Relaxed structures from a DFT study of the gas-phase silylation Pt(MeCp)(CH3)3 + SiH4 → Pt(SiH3)(CH3)3 + MeCpH; MeCpH: 1-methylcyclopentadiene

They can include metastable forms and fragments. Learned potentials proposed many of the starting structures.

The products' complex (9 C, 20 H, 1 Pt and 1 Si atoms, singlet), relaxed in ωB97X-D3(BJ):
31
pbc="F F F"
Pt 0.542 0.272 -1.144
C 0.355 1.683 0.523
H 1.456 1.726 0.579
H 0.038 2.734 0.414
H -0.048 1.3 1.467
C 1.176 -0.967 -2.686
H 0.894 -0.588 -3.68
H 2.281 -1.016 -2.664
H 0.802 -2.001 -2.595
C 1.079 1.812 -2.392
H 1.016 2.797 -1.904
H 2.119 1.642 -2.714
H 0.452 1.832 -3.297
C -1.075 -0.721 3.463
H -2.17 -0.65 3.527
H -0.729 -1.459 4.206
H -0.651 0.254 3.758
C -0.634 -1.099 2.084
C -1.404 -1.289 0.991
H -2.492 -1.212 0.952
C -0.551 -1.598 -0.172
H -0.927 -2.016 -1.106
C 0.773 -1.566 0.227
H 1.598 -2.038 -0.308
C 0.815 -1.305 1.714
H 1.214 -2.201 2.224
Si -1.442 1.409 -0.811
H -1.475 2.761 -1.42
H 1.461 -0.463 2.011
H -2.246 0.507 -1.699
H -2.226 1.46 0.452
